Relaxed structures from a DFT study of the reaction AsH2C(CH3)3(g) → AsHC(CH3)3* + H* (dissociative adsorption) at two bonded surface atoms (bare Si and bare Si) on otherwise H-covered Si(110)

They can include metastable forms and reference structures, such as a clean host or a free molecule. Learned potentials proposed many of the starting structures, and made any amorphous part.

A slab (AsC4H33Si60), relaxed in r2SCAN+rVV10 with the first 24 atoms held:
98
Lattice="11.5311 0 0 0 10.8716 0 0 0 27.5" pbc="T T F"
H 0 0.499 6
H 3.844 0.499 6
H 7.687 0.499 6
H 1.922 3.578 6
H 5.766 3.578 6
H 9.609 3.578 6
H 0 5.934 6
H 3.844 5.934 6
H 7.687 5.934 6
H 1.922 9.014 6
H 5.766 9.014 6
H 9.609 9.014 6
Si 0 1.359 7.217
Si 3.844 1.359 7.217
Si 7.687 1.359 7.217
Si 1.922 2.718 7.217
Si 5.766 2.718 7.217
Si 9.609 2.718 7.217
Si 0 6.795 7.217
Si 3.844 6.795 7.217
Si 7.687 6.795 7.217
Si 1.922 8.154 7.217
Si 5.766 8.154 7.217
Si 9.609 8.154 7.217
Si 3.845 0.006 9.136
Si 1.924 4.076 9.128
Si 5.765 4.077 9.135
Si 9.609 4.08 9.128
Si 0.003 5.433 9.128
Si 3.843 5.434 9.129
Si 7.685 5.435 9.13
Si 1.926 9.515 9.129
Si 5.761 9.513 9.131
Si 9.609 9.514 9.128
Si 0.001 10.87 9.129
Si 7.684 10.87 9.127
Si 0.006 1.367 11.04
Si 7.683 1.362 11.043
Si 1.931 2.721 11.045
Si 9.609 2.716 11.041
Si 0.007 6.791 11.047
Si 3.841 6.794 11.047
Si 7.681 6.796 11.048
Si 9.614 8.142 11.038
Si 3.842 1.347 11.071
Si 5.756 2.718 11.06
Si 1.924 8.16 11.051
Si 5.758 8.155 11.053
Si 9.629 9.515 12.941
Si 7.688 10.834 12.932
Si 0.007 0.011 12.957
Si 3.844 0.06 13.041
Si 1.922 4.05 12.983
Si 5.76 4.09 12.993
Si 9.614 4.079 12.958
Si 0.012 5.427 12.965
Si 3.826 5.434 12.97
Si 7.693 5.433 12.97
Si 1.94 9.542 12.954
Si 5.733 9.522 12.967
Si 5.632 2.491 14.734
Si 7.688 1.334 14.828
Si 0.025 1.376 14.869
Si 2.013 2.64 14.861
Si 9.61 2.694 14.851
Si 0.004 6.808 14.864
Si 3.814 6.834 14.861
Si 7.703 6.839 14.851
Si 1.903 8.182 14.863
Si 5.759 8.152 14.882
Si 9.628 8.168 14.856
Si 3.79 1.1 15.166
H 7.674 0.475 16.055
H 11.518 0.491 16.076
H 1.938 3.553 16.052
H 9.587 3.563 16.074
H 0.005 5.952 16.092
H 3.749 5.972 16.085
H 7.754 5.989 16.083
H 1.895 9.027 16.095
H 5.776 9.002 16.113
H 9.622 9.037 16.074
As 5.99 3.681 16.829
H 5.51 5.1 16.932
H 7.455 3.88 17.091
H 5.478 0.841 17.787
H 3.42 2.311 17.766
H 3.467 3.947 18.449
C 5.37 2.881 18.54
C 5.884 1.447 18.6
H 6.974 1.402 18.562
C 3.847 2.929 18.557
H 5.563 1.001 19.547
H 3.495 2.537 19.516
H 5.623 4.767 19.609
C 5.961 3.73 19.661
H 7.052 3.716 19.652
H 5.629 3.319 20.62

A slab (AsC4H33Si60), relaxed in r2SCAN+rVV10 with the first 24 atoms held:
98
Lattice="11.5311 0 0 0 10.8716 0 0 0 27.5" pbc="T T F"
H 0 0.499 6
H 3.844 0.499 6
H 7.687 0.499 6
H 1.922 3.578 6
H 5.766 3.578 6
H 9.609 3.578 6
H 0 5.934 6
H 3.844 5.934 6
H 7.687 5.934 6
H 1.922 9.014 6
H 5.766 9.014 6
H 9.609 9.014 6
Si 0 1.359 7.217
Si 3.844 1.359 7.217
Si 7.687 1.359 7.217
Si 1.922 2.718 7.217
Si 5.766 2.718 7.217
Si 9.609 2.718 7.217
Si 0 6.795 7.217
Si 3.844 6.795 7.217
Si 7.687 6.795 7.217
Si 1.922 8.154 7.217
Si 5.766 8.154 7.217
Si 9.609 8.154 7.217
Si 3.845 0.006 9.137
Si 1.924 4.076 9.129
Si 5.764 4.077 9.135
Si 9.609 4.08 9.126
Si 0.003 5.433 9.128
Si 3.843 5.435 9.129
Si 7.685 5.435 9.131
Si 1.926 9.515 9.128
Si 5.761 9.513 9.13
Si 9.609 9.514 9.128
Si 0.002 10.87 9.129
Si 7.684 10.87 9.127
Si 0.007 1.365 11.041
Si 7.683 1.364 11.04
Si 1.932 2.719 11.047
Si 9.611 2.715 11.038
Si 0.005 6.791 11.047
Si 3.843 6.796 11.046
Si 7.682 6.796 11.049
Si 9.612 8.146 11.041
Si 1.922 8.157 11.047
Si 3.841 1.343 11.075
Si 5.755 2.716 11.059
Si 5.761 8.157 11.053
Si 9.623 9.52 12.945
Si 7.686 10.851 12.937
Si 0.007 0.008 12.958
Si 3.838 0.045 13.042
Si 1.924 4.05 12.984
Si 5.759 4.09 12.99
Si 9.616 4.078 12.951
Si 0.013 5.427 12.964
Si 3.827 5.435 12.966
Si 7.694 5.432 12.97
Si 1.935 9.531 12.954
Si 5.74 9.524 12.968
Si 5.628 2.486 14.723
Si 7.695 1.356 14.838
Si 0.029 1.376 14.868
Si 2.018 2.634 14.86
Si 9.621 2.707 14.851
Si 0.005 6.805 14.865
Si 3.828 6.834 14.856
Si 7.71 6.829 14.857
Si 1.908 8.172 14.866
Si 5.771 8.152 14.88
Si 9.628 8.166 14.857
Si 3.793 1.09 15.163
H 7.691 0.468 16.045
H 11.522 0.491 16.075
H 1.935 3.543 16.055
H 9.598 3.59 16.061
H 11.526 5.948 16.092
H 3.791 5.972 16.081
H 7.765 5.969 16.084
H 1.899 9.022 16.095
H 5.782 9.004 16.11
H 9.621 9.033 16.077
As 5.51 3.636 16.859
H 6.02 5.045 17.002
H 4.058 3.836 17.182
H 6.048 0.759 17.747
H 8.127 2.262 17.662
H 8.09 3.873 18.392
C 6.198 2.79 18.527
C 7.72 2.85 18.484
H 4.607 1.3 18.606
C 5.697 1.352 18.592
H 8.113 2.433 19.416
H 6.075 0.894 19.512
H 5.977 4.657 19.639
H 4.562 3.591 19.728
C 5.653 3.615 19.688
H 6.031 3.191 20.624

A slab (AsC4H33Si60), relaxed in r2SCAN+rVV10 with the first 24 atoms held:
98
Lattice="11.5311 0 0 0 10.8716 0 0 0 27.5" pbc="T T F"
H 0 0.499 6
H 3.844 0.499 6
H 7.687 0.499 6
H 1.922 3.578 6
H 5.766 3.578 6
H 9.609 3.578 6
H 0 5.934 6
H 3.844 5.934 6
H 7.687 5.934 6
H 1.922 9.014 6
H 5.766 9.014 6
H 9.609 9.014 6
Si 0 1.359 7.217
Si 3.844 1.359 7.217
Si 7.687 1.359 7.217
Si 1.922 2.718 7.217
Si 5.766 2.718 7.217
Si 9.609 2.718 7.217
Si 0 6.795 7.217
Si 3.844 6.795 7.217
Si 7.687 6.795 7.217
Si 1.922 8.154 7.217
Si 5.766 8.154 7.217
Si 9.609 8.154 7.217
Si 3.844 0.002 9.139
Si 7.686 0.003 9.129
Si 1.925 4.079 9.125
Si 5.764 4.069 9.14
Si 9.608 4.079 9.128
Si 0 5.434 9.129
Si 3.848 5.434 9.129
Si 7.683 5.432 9.129
Si 1.924 9.514 9.13
Si 5.766 9.517 9.122
Si 9.604 9.514 9.13
Si -0.001 10.867 9.127
Si 7.68 1.361 11.046
Si 11.529 1.363 11.039
Si 1.925 2.715 11.038
Si 9.604 2.717 11.043
Si 11.527 6.805 11.04
Si 1.928 8.149 11.045
Si 5.767 8.151 11.03
Si 9.599 8.154 11.049
Si 3.853 1.362 11.068
Si 5.767 2.733 11.082
Si 3.851 6.789 11.052
Si 7.682 6.784 11.053
Si 1.922 4.113 12.925
Si 5.786 9.515 12.939
Si 7.686 0.03 12.98
Si 9.602 4.079 12.959
Si 3.877 5.422 12.969
Si 7.662 5.41 12.966
Si 11.516 5.442 12.952
Si 1.911 9.512 12.964
Si 9.595 9.523 12.963
Si 3.847 10.846 12.995
Si 11.524 10.87 12.952
Si 5.763 4.006 13.068
Si 3.98 1.562 14.737
Si 11.52 1.382 14.844
Si 1.92 2.731 14.816
Si 5.784 8.13 14.826
Si 7.597 1.437 14.863
Si 9.58 2.706 14.861
Si 3.848 6.802 14.873
Si 7.7 6.785 14.869
Si 11.52 6.798 14.869
Si 1.916 8.13 14.857
Si 9.605 8.15 14.868
Si 5.807 2.956 15.203
H 7.715 0.523 16.048
H 1.943 3.598 16.038
H 5.808 9.043 16.011
H 0.003 0.511 16.064
H 9.622 3.586 16.072
H 7.694 5.945 16.105
H 11.524 5.926 16.085
H 3.847 5.963 16.111
H 1.901 9.006 16.074
H 9.604 9.01 16.093
As 3.474 0.757 17.024
H 2.041 0.32 17.185
H 4.317 8.709 17.5
H 6.277 10.428 17.557
H 3.374 2.114 17.664
C 3.977 9.156 18.434
H 6.099 1.047 18.488
H 2.899 9.002 18.518
C 4.345 10.629 18.54
C 5.847 10.856 18.462
H 4.459 8.616 19.255
H 6.324 10.374 19.321
C 3.765 0.363 19.815
H 2.678 0.276 19.854
H 4.036 1.414 19.927
H 4.173 10.689 20.672

A slab (AsC4H33Si60), relaxed in r2SCAN+rVV10 with the first 24 atoms held:
98
Lattice="11.5311 0 0 0 10.8716 0 0 0 27.5" pbc="T T F"
H 0 0.499 6
H 3.844 0.499 6
H 7.687 0.499 6
H 1.922 3.578 6
H 5.766 3.578 6
H 9.609 3.578 6
H 0 5.934 6
H 3.844 5.934 6
H 7.687 5.934 6
H 1.922 9.014 6
H 5.766 9.014 6
H 9.609 9.014 6
Si 0 1.359 7.217
Si 3.844 1.359 7.217
Si 7.687 1.359 7.217
Si 1.922 2.718 7.217
Si 5.766 2.718 7.217
Si 9.609 2.718 7.217
Si 0 6.795 7.217
Si 3.844 6.795 7.217
Si 7.687 6.795 7.217
Si 1.922 8.154 7.217
Si 5.766 8.154 7.217
Si 9.609 8.154 7.217
Si 3.844 0.002 9.141
Si 1.924 4.077 9.127
Si 5.763 4.076 9.128
Si 9.609 4.079 9.129
Si 0.002 5.436 9.13
Si 3.843 5.437 9.132
Si 7.684 5.436 9.129
Si 1.924 9.513 9.131
Si 5.763 9.513 9.13
Si 9.61 9.516 9.126
Si 0.002 10.868 9.126
Si 7.685 10.868 9.127
Si 0.002 1.353 11.043
Si 7.682 1.353 11.045
Si 1.926 2.709 11.039
Si 5.761 2.713 11.042
Si 9.608 2.704 11.036
Si 0.003 6.802 11.044
Si 7.686 6.806 11.041
Si 9.61 8.158 11.043
Si 3.844 1.348 11.079
Si 3.842 6.801 11.05
Si 1.926 8.165 11.057
Si 5.76 8.164 11.056
Si 1.925 4.076 12.944
Si 5.769 4.089 12.943
Si 9.609 4.064 12.945
Si 7.697 5.429 12.941
Si 11.526 5.42 12.944
Si 3.842 0.023 13.043
Si 3.843 5.442 12.969
Si 1.925 9.516 12.991
Si 5.757 9.517 12.987
Si 9.607 9.51 12.967
Si -0.001 10.868 12.964
Si 7.684 10.868 12.968
Si 7.683 1.378 14.867
Si 11.526 1.37 14.866
Si 1.909 2.728 14.863
Si 5.777 2.746 14.859
Si 9.606 2.714 14.865
Si 3.836 6.8 14.892
Si 7.696 6.773 14.858
Si 11.515 6.767 14.856
Si 1.892 8.117 14.882
Si 5.78 8.115 14.874
Si 9.607 8.127 14.866
Si 3.852 1.413 14.974
H 1.848 3.653 16.036
H 5.838 3.651 16.047
H 7.69 0.511 16.086
H 11.525 0.491 16.076
H 9.607 3.594 16.075
H 3.84 5.913 16.097
H 7.702 5.899 16.071
H 11.507 5.896 16.071
H 1.82 8.962 16.108
H 5.843 8.963 16.099
H 9.612 8.988 16.089
As 3.919 0.074 16.974
H 5.418 0.299 17.116
H 3.709 3.249 17.474
H 1.496 1.936 17.677
H 5.145 2.662 18.32
C 4.056 2.718 18.361
C 3.431 1.337 18.484
C 1.911 1.427 18.548
H 1.45 0.439 18.615
H 3.782 3.322 19.235
H 1.615 1.997 19.435
H 5.048 0.541 19.713
C 3.96 0.632 19.732
H 3.534 10.505 19.846
H 3.689 1.215 20.619

A slab (AsC4H33Si60), relaxed in r2SCAN+rVV10 with the first 24 atoms held:
98
Lattice="11.5311 0 0 0 10.8716 0 0 0 27.5" pbc="T T F"
H 0 0.499 6
H 3.844 0.499 6
H 7.687 0.499 6
H 1.922 3.578 6
H 5.766 3.578 6
H 9.609 3.578 6
H 0 5.934 6
H 3.844 5.934 6
H 7.687 5.934 6
H 1.922 9.014 6
H 5.766 9.014 6
H 9.609 9.014 6
Si 0 1.359 7.217
Si 3.844 1.359 7.217
Si 7.687 1.359 7.217
Si 1.922 2.718 7.217
Si 5.766 2.718 7.217
Si 9.609 2.718 7.217
Si 0 6.795 7.217
Si 3.844 6.795 7.217
Si 7.687 6.795 7.217
Si 1.922 8.154 7.217
Si 5.766 8.154 7.217
Si 9.609 8.154 7.217
Si 3.844 0.003 9.145
Si 1.924 4.076 9.128
Si 5.762 4.076 9.127
Si 9.609 4.079 9.129
Si 0.003 5.436 9.13
Si 3.843 5.437 9.13
Si 7.684 5.436 9.13
Si 1.924 9.515 9.13
Si 5.762 9.514 9.13
Si 9.61 9.516 9.126
Si 0.002 10.868 9.125
Si 7.685 10.868 9.127
Si 0.001 1.352 11.042
Si 7.682 1.351 11.046
Si 1.925 2.706 11.04
Si 5.762 2.712 11.041
Si 9.607 2.703 11.035
Si 0.003 6.804 11.044
Si 3.841 6.802 11.047
Si 7.687 6.809 11.04
Si 9.611 8.159 11.043
Si 3.845 1.346 11.089
Si 1.926 8.167 11.056
Si 5.759 8.165 11.055
Si 1.922 4.072 12.944
Si 5.771 4.095 12.935
Si 9.607 4.065 12.944
Si 7.698 5.434 12.941
Si 11.525 5.419 12.942
Si 3.839 5.437 12.959
Si 1.926 9.517 12.99
Si 5.761 9.512 12.99
Si 9.607 9.511 12.968
Si 7.685 10.87 12.972
Si 11.53 10.869 12.965
Si 3.847 0.017 13.058
Si 5.774 2.753 14.846
Si 7.678 1.38 14.87
Si 11.522 1.372 14.867
Si 1.907 2.729 14.868
Si 9.603 2.716 14.864
Si 3.836 6.788 14.882
Si 7.695 6.773 14.862
Si 11.51 6.764 14.857
Si 1.892 8.104 14.869
Si 5.776 8.108 14.875
Si 9.606 8.129 14.869
Si 3.852 1.414 14.988
H 1.845 3.663 16.034
H 5.831 3.651 16.04
H 7.683 0.516 16.089
H 11.515 0.49 16.073
H 9.608 3.596 16.073
H 3.835 5.903 16.088
H 7.705 5.893 16.072
H 11.508 5.893 16.073
H 1.826 8.95 16.098
H 5.81 8.963 16.099
H 9.614 8.989 16.092
As 4.34 0.278 17.046
H 3.218 10.132 16.959
H 1.597 1.863 17.535
H 3.718 3.331 17.552
C 1.965 1.39 18.445
H 1.558 0.378 18.489
C 3.484 1.388 18.512
C 4.039 2.805 18.453
H 5.131 2.814 18.481
H 1.561 1.954 19.295
H 3.678 3.375 19.316
C 3.942 0.699 19.797
H 3.589 10.538 19.849
H 5.029 0.693 19.889
H 3.532 1.234 20.661

A slab (AsC4H33Si60), relaxed in r2SCAN+rVV10 with the first 24 atoms held:
98
Lattice="11.5311 0 0 0 10.8716 0 0 0 27.5" pbc="T T F"
H 0 0.499 6
H 3.844 0.499 6
H 7.687 0.499 6
H 1.922 3.578 6
H 5.766 3.578 6
H 9.609 3.578 6
H 0 5.934 6
H 3.844 5.934 6
H 7.687 5.934 6
H 1.922 9.014 6
H 5.766 9.014 6
H 9.609 9.014 6
Si 0 1.359 7.217
Si 3.844 1.359 7.217
Si 7.687 1.359 7.217
Si 1.922 2.718 7.217
Si 5.766 2.718 7.217
Si 9.609 2.718 7.217
Si 0 6.795 7.217
Si 3.844 6.795 7.217
Si 7.687 6.795 7.217
Si 1.922 8.154 7.217
Si 5.766 8.154 7.217
Si 9.609 8.154 7.217
Si 3.846 0 9.128
Si 7.685 0 9.127
Si 1.924 4.08 9.127
Si 5.765 4.075 9.141
Si 9.607 4.08 9.126
Si -0.001 5.433 9.127
Si 3.846 5.435 9.13
Si 7.685 5.435 9.131
Si 1.925 9.512 9.129
Si 5.766 9.511 9.132
Si 9.607 9.512 9.13
Si 0 10.869 9.129
Si 0.001 1.373 11.036
Si 3.848 1.364 11.042
Si 7.683 1.367 11.039
Si 1.926 2.724 11.046
Si 9.606 2.724 11.043
Si 11.529 6.791 11.043
Si 1.922 8.143 11.042
Si 9.606 8.146 11.045
Si 5.765 2.729 11.079
Si 3.849 6.784 11.056
Si 7.682 6.783 11.058
Si 5.766 8.148 11.05
Si 0 0.013 12.946
Si 7.684 0.001 12.944
Si 1.911 9.519 12.942
Si 9.614 9.528 12.945
Si 3.839 10.86 12.943
Si 1.924 4.08 12.969
Si 5.767 4.054 13.044
Si 9.609 4.081 12.964
Si 0.001 5.439 12.967
Si 3.851 5.432 12.988
Si 7.683 5.433 12.992
Si 5.766 9.507 12.969
Si 3.832 1.33 14.86
Si 7.7 1.348 14.863
Si 0.002 1.363 14.867
Si 1.926 2.7 14.868
Si 9.613 2.708 14.866
Si 0.001 6.821 14.867
Si 3.828 6.834 14.875
Si 7.716 6.832 14.882
Si 5.772 8.149 14.892
Si 1.913 8.175 14.859
Si 9.624 8.181 14.857
Si 5.757 2.663 14.975
H 3.77 0.426 16.048
H 7.762 0.423 16.035
H -0.001 0.485 16.077
H 1.919 3.567 16.087
H 9.614 3.587 16.076
H 3.766 5.985 16.1
H 7.785 5.986 16.108
H 11.528 5.96 16.09
H 1.906 9.049 16.072
H 5.768 9.037 16.097
H 9.631 9.053 16.073
As 5.691 3.997 16.977
H 4.193 3.771 17.121
H 5.919 0.819 17.472
H 8.121 2.141 17.674
H 4.476 1.399 18.313
C 5.566 1.349 18.359
C 7.705 2.648 18.546
C 6.184 2.732 18.484
H 8.162 3.638 18.613
H 5.839 0.745 19.233
H 8.004 2.079 19.432
C 5.652 3.43 19.734
H 4.564 3.518 19.715
H 6.074 4.431 19.851
H 5.926 2.846 20.62
